Relaxed structures: F-43m SiC(110) on R-3 Ba2BiSbO6(10-14)

4 cells of SiC(110) on 1 of Ba2BiSbO6(10-14), with [1-10] along [1-210]; the film is strained by −1.4% and −1.8% in the plane and +0.7% along its normal. The learned potential PET-MAD placed the film on the substrate, for up to three pairs of terminations. DFT then relaxed up to 6 Å on each side of the interface, with the rest of the substrate held and the rest of the film rigid, and the same atoms of each slab alone.

The interface (12 Ba, 6 Bi, 48 C, 36 O, 6 Sb and 48 Si atoms), relaxed in r2SCAN+rVV10:
156
Lattice="6.0659 0 0 0 8.5422 0 0 0 50.4" pbc="T T F"
O 0.736 4.128 7.313
O 4.372 8.415 7.336
Bi 2.575 4.116 8.18
Ba 5.756 1.985 8.305
Ba 5.702 6.211 8.342
O 2.7 1.833 8.557
O 2.851 6.399 8.586
Sb 2.926 8.392 8.563
O 1.05 8.336 9.136
O 4.803 3.992 9.856
O 1.66 4.204 10.16
O 3.954 8.436 10.222
Sb 6.058 4.117 11.342
O 0.227 2.135 11.423
Ba 2.998 2.089 11.4
Ba 3.03 6.146 11.406
O 5.865 6.109 11.351
Bi 6.021 8.407 11.382
O 4.528 3.924 12.629
O 1.783 8.226 12.832
O 1.25 4.332 12.915
O 4.571 0.093 13.117
O 2.745 1.868 14.356
Ba 0 2.033 14.367
Bi 3.033 4.162 14.377
Ba 0 6.291 14.386
O 3.321 6.456 14.397
Sb 3.033 8.433 14.377
O 1.495 8.231 15.636
O 4.816 3.991 15.839
O 4.283 0.098 15.922
O 1.538 4.4 16.124
Ba 3.033 2.056 17.393
O 0.288 2.221 17.404
Sb 0 4.198 17.384
O 5.778 6.175 17.363
Ba 3.033 6.34 17.375
Bi 0 8.469 17.384
O 4.528 3.996 18.643
O 1.783 8.299 18.846
O 1.25 4.405 18.929
O 4.571 0.165 19.131
O 2.836 1.923 20.368
Ba 6.056 2.117 20.431
Bi 3.027 4.226 20.369
Ba 0.002 6.388 20.438
O 3.28 6.521 20.378
Sb 3.05 8.49 20.376
O 1.613 8.381 21.748
O 4.513 0.069 21.866
O 4.744 4.133 21.893
O 1.509 4.297 22.152
O 5.829 6.267 23.127
Ba 2.955 2.086 23.204
O 6.031 2.181 23.208
Ba 3.012 6.324 23.246
Sb 6 4.255 23.455
Bi 5.924 8.522 23.5
O 4.051 4.264 24.54
O 3.981 0.083 24.63
C 2.367 2.54 26.038
Si 0.881 3.54 26.042
Si 3.856 3.568 26.015
C 2.398 6.804 26.07
Si 3.884 7.857 26.09
C 5.401 6.871 26.216
C 5.396 2.657 26.336
Si 0.898 7.672 26.347
C 0.864 0.421 27.646
C 3.871 0.407 27.625
Si 2.373 1.514 27.563
C 3.892 4.648 27.605
C 0.844 4.66 27.602
Si 2.376 5.726 27.557
Si 5.395 5.716 27.617
Si 5.389 1.445 27.686
C 2.366 2.519 29.173
C 5.399 2.529 29.218
Si 0.856 3.593 29.17
Si 3.876 3.596 29.171
C 2.365 6.766 29.167
C 5.395 6.782 29.189
Si 0.853 7.85 29.198
Si 3.873 7.862 29.163
C 0.852 0.381 30.732
C 3.879 0.374 30.724
Si 2.369 1.462 30.717
Si 5.395 1.452 30.738
C 3.882 4.65 30.727
C 0.849 4.652 30.724
Si 2.368 5.725 30.722
Si 5.397 5.726 30.729
C 2.368 2.511 32.276
C 5.401 2.511 32.276
Si 0.851 3.588 32.276
Si 3.884 3.588 32.276
C 2.368 6.782 32.276
C 5.401 6.782 32.276
Si 0.851 7.859 32.276
Si 3.884 7.859 32.276
C 0.851 0.375 33.825
C 3.884 0.375 33.825
Si 2.367 1.453 33.825
Si 5.4 1.453 33.825
C 0.851 4.646 33.825
C 3.884 4.646 33.825
Si 2.367 5.724 33.825
Si 5.4 5.724 33.825
C 2.368 2.511 35.374
C 5.401 2.511 35.374
Si 0.851 3.588 35.374
Si 3.884 3.588 35.374
C 2.368 6.782 35.374
C 5.401 6.782 35.374
Si 0.851 7.859 35.374
Si 3.884 7.859 35.374
C 0.851 0.375 36.923
C 3.884 0.375 36.923
Si 2.367 1.453 36.923
Si 5.4 1.453 36.923
C 0.851 4.646 36.923
C 3.884 4.646 36.923
Si 2.367 5.724 36.923
Si 5.4 5.724 36.923
C 2.369 2.515 38.465
C 5.402 2.515 38.465
Si 0.853 3.592 38.471
Si 3.886 3.592 38.471
C 2.369 6.786 38.465
C 5.402 6.786 38.465
Si 0.853 7.863 38.471
Si 3.886 7.863 38.471
C 0.85 0.372 40.022
C 3.883 0.372 40.022
Si 2.367 1.45 39.994
Si 5.4 1.45 39.994
C 0.85 4.643 40.022
C 3.883 4.643 40.022
Si 2.367 5.721 39.994
Si 5.4 5.721 39.994
C 2.365 2.535 41.565
C 5.398 2.535 41.565
Si 0.849 3.592 41.609
Si 3.882 3.592 41.609
C 2.365 6.806 41.565
C 5.398 6.806 41.565
Si 0.849 7.864 41.609
Si 3.882 7.864 41.609
Si 2.362 1.234 42.866
Si 5.395 1.234 42.866
Si 2.362 5.505 42.866
Si 5.395 5.505 42.866
C 0.847 0.398 43.116
C 3.88 0.398 43.116
C 0.847 4.67 43.116
C 3.88 4.67 43.116

The strained slab of F-43m SiC(110) alone (48 C and 48 Si atoms), relaxed in r2SCAN+rVV10:
96
Lattice="6.0659 0 0 0 8.5422 0 0 0 30.24" pbc="T T F"
C 2.392 2.502 6.58
C 5.425 2.501 6.58
C 2.392 6.773 6.58
C 5.425 6.772 6.58
Si 0.876 3.364 6.828
Si 3.909 3.365 6.828
Si 0.876 7.636 6.828
Si 3.909 7.635 6.828
C 0.877 0.381 8.139
C 3.909 0.381 8.138
Si 2.393 1.44 8.096
Si 5.426 1.439 8.095
C 0.876 4.652 8.138
C 3.909 4.652 8.138
Si 2.393 5.711 8.095
Si 5.425 5.71 8.095
C 2.393 2.489 9.691
C 5.427 2.488 9.691
Si 0.877 3.568 9.712
Si 3.91 3.568 9.711
C 2.393 6.76 9.691
C 5.426 6.758 9.691
Si 0.876 7.839 9.712
Si 3.91 7.839 9.712
C 0.877 0.365 11.248
C 3.91 0.365 11.248
Si 2.393 1.443 11.244
Si 5.426 1.442 11.244
C 0.878 4.636 11.248
C 3.91 4.635 11.248
Si 2.394 5.714 11.243
Si 5.427 5.713 11.244
C 2.393 2.497 12.797
C 5.426 2.497 12.797
Si 0.876 3.575 12.796
Si 3.909 3.575 12.796
C 2.393 6.768 12.797
C 5.426 6.768 12.797
Si 0.876 7.846 12.796
Si 3.909 7.846 12.796
C 0.876 0.361 14.345
C 3.909 0.361 14.345
Si 2.393 1.439 14.345
Si 5.426 1.439 14.345
C 0.876 4.633 14.345
C 3.909 4.633 14.345
Si 2.393 5.71 14.345
Si 5.426 5.71 14.345
C 2.393 2.497 15.894
C 5.426 2.497 15.894
Si 0.876 3.575 15.894
Si 3.909 3.575 15.894
C 2.393 6.768 15.894
C 5.426 6.768 15.894
Si 0.876 7.846 15.894
Si 3.909 7.846 15.894
C 0.876 0.361 17.443
C 3.909 0.361 17.443
Si 2.393 1.439 17.443
Si 5.426 1.439 17.443
C 0.876 4.633 17.443
C 3.909 4.633 17.443
Si 2.393 5.71 17.443
Si 5.426 5.71 17.443
C 2.394 2.501 18.985
C 5.427 2.501 18.985
Si 0.878 3.578 18.991
Si 3.911 3.578 18.991
C 2.394 6.773 18.985
C 5.427 6.773 18.985
Si 0.878 7.849 18.991
Si 3.911 7.849 18.991
C 0.875 0.359 20.542
C 3.908 0.359 20.542
Si 2.392 1.437 20.514
Si 5.425 1.437 20.514
C 0.875 4.63 20.542
C 3.908 4.63 20.542
Si 2.392 5.708 20.514
Si 5.425 5.708 20.514
C 2.39 2.522 22.085
C 5.423 2.522 22.085
Si 0.874 3.579 22.129
Si 3.907 3.579 22.129
C 2.39 6.793 22.085
C 5.423 6.793 22.085
Si 0.874 7.85 22.129
Si 3.907 7.85 22.129
Si 2.388 1.22 23.386
Si 5.42 1.22 23.386
Si 2.388 5.492 23.386
Si 5.42 5.492 23.386
C 0.872 0.385 23.636
C 3.905 0.385 23.636
C 0.872 4.656 23.636
C 3.905 4.656 23.636

The interface (12 Ba, 6 Bi, 48 C, 36 O, 6 Sb and 48 Si atoms), relaxed in r2SCAN+rVV10:
156
Lattice="6.0659 0 0 0 8.5422 0 0 0 50.4" pbc="T T F"
O 5.396 4.119 7.229
O 1.695 8.339 7.273
Bi 3.547 4.129 8.072
Ba 0.396 2.036 8.312
Ba 0.324 6.267 8.314
O 3.193 1.845 8.503
O 3.432 6.407 8.495
Sb 3.156 8.389 8.488
O 5.016 8.485 9.104
O 4.513 4.008 9.989
O 1.39 4.275 9.997
O 2.099 8.314 10.124
Ba 3.041 2.074 11.343
Sb 6.047 4.146 11.34
Ba 3.047 6.1 11.344
O 0.227 2.156 11.362
O 5.822 6.135 11.382
Bi 0.089 8.407 11.372
O 4.528 3.924 12.625
O 1.783 8.226 12.827
O 1.25 4.332 12.91
O 4.571 0.093 13.113
O 2.745 1.868 14.352
Ba 0 2.033 14.363
Bi 3.033 4.162 14.372
Ba 0 6.291 14.382
O 3.321 6.456 14.393
Sb 3.033 8.433 14.372
O 1.495 8.231 15.632
O 4.816 3.991 15.834
O 4.283 0.098 15.917
O 1.538 4.4 16.12
Ba 3.033 2.056 17.389
O 0.288 2.221 17.4
Sb 0 4.198 17.379
O 5.778 6.175 17.359
Ba 3.033 6.34 17.37
Bi 0 8.469 17.379
O 4.528 3.996 18.639
O 1.783 8.299 18.841
O 1.25 4.405 18.924
O 4.571 0.165 19.127
O 2.834 1.919 20.39
Ba 6.041 2.12 20.428
Bi 2.977 4.224 20.37
Ba 0.009 6.402 20.412
O 3.314 6.516 20.368
Sb 3.072 8.489 20.38
O 1.665 8.336 21.746
O 4.539 0.073 21.887
O 1.256 4.335 21.937
O 4.403 4.108 22.123
O 0.093 2.206 23.135
O 5.825 6.255 23.117
Ba 2.927 2.153 23.321
Ba 3.031 6.38 23.286
Sb 5.975 4.215 23.422
Bi 6.029 8.47 23.47
O 1.586 4.26 24.647
O 4.246 8.513 24.701
Si 1.56 5.006 26.138
Si 4.419 0.728 26.166
C 2.971 1.794 26.201
C 3.047 6.018 26.178
C 5.979 1.671 26.271
Si 4.568 5.084 26.25
C 0.043 5.988 26.3
Si 1.491 0.894 26.457
Si 2.994 2.849 27.69
Si 6.037 2.841 27.703
C 1.481 3.909 27.699
C 4.529 3.898 27.71
Si 3.035 7.075 27.67
Si 6.043 7.116 27.723
C 1.509 8.15 27.748
C 4.526 8.177 27.71
Si 1.506 0.713 29.301
Si 4.526 0.705 29.259
C 3.016 1.795 29.276
C 6.047 1.78 29.281
Si 1.491 4.973 29.255
Si 4.528 4.98 29.273
C 3.011 6.05 29.268
C 6.043 6.054 29.288
Si 3.015 2.843 30.82
Si 6.048 2.843 30.821
C 1.498 3.92 30.817
C 4.531 3.918 30.821
Si 3.015 7.106 30.814
Si 6.043 7.111 30.823
C 1.498 8.184 30.829
C 4.528 8.19 30.818
Si 1.498 0.706 32.37
Si 4.53 0.706 32.37
C 3.014 1.784 32.37
C 6.047 1.784 32.37
Si 1.498 4.977 32.37
Si 4.53 4.977 32.37
C 3.014 6.055 32.37
C 6.047 6.055 32.37
Si 3.014 2.842 33.919
Si 6.047 2.842 33.919
C 1.498 3.919 33.919
C 4.531 3.919 33.919
Si 3.014 7.113 33.919
Si 6.047 7.113 33.919
C 1.498 8.191 33.919
C 4.531 8.191 33.919
Si 1.498 0.706 35.468
Si 4.53 0.706 35.468
C 3.014 1.784 35.468
C 6.047 1.784 35.468
Si 1.498 4.977 35.468
Si 4.53 4.977 35.468
C 3.014 6.055 35.468
C 6.047 6.055 35.468
Si 3.014 2.842 37.016
Si 6.047 2.842 37.016
C 1.498 3.919 37.017
C 4.531 3.919 37.017
Si 3.014 7.113 37.016
Si 6.047 7.113 37.016
C 1.498 8.191 37.017
C 4.531 8.191 37.017
Si 1.499 0.703 38.565
Si 4.532 0.703 38.565
C 3.016 1.78 38.558
C 6.049 1.78 38.558
Si 1.499 4.974 38.565
Si 4.532 4.974 38.565
C 3.016 6.051 38.558
C 6.049 6.051 38.558
Si 3.014 2.844 40.088
Si 6.046 2.844 40.088
C 1.497 3.922 40.115
C 4.53 3.922 40.115
Si 3.014 7.115 40.088
Si 6.046 7.115 40.088
C 1.497 8.193 40.115
C 4.53 8.193 40.115
Si 1.495 0.702 41.702
Si 4.528 0.702 41.702
C 3.012 1.759 41.659
C 6.045 1.759 41.659
Si 1.495 4.973 41.702
Si 4.528 4.973 41.702
C 3.012 6.03 41.659
C 6.045 6.03 41.659
Si 3.009 3.061 42.96
Si 6.042 3.061 42.96
Si 3.009 7.332 42.96
Si 6.042 7.332 42.96
C 1.494 3.896 43.209
C 4.527 3.896 43.209
C 1.494 8.167 43.209
C 4.527 8.167 43.209
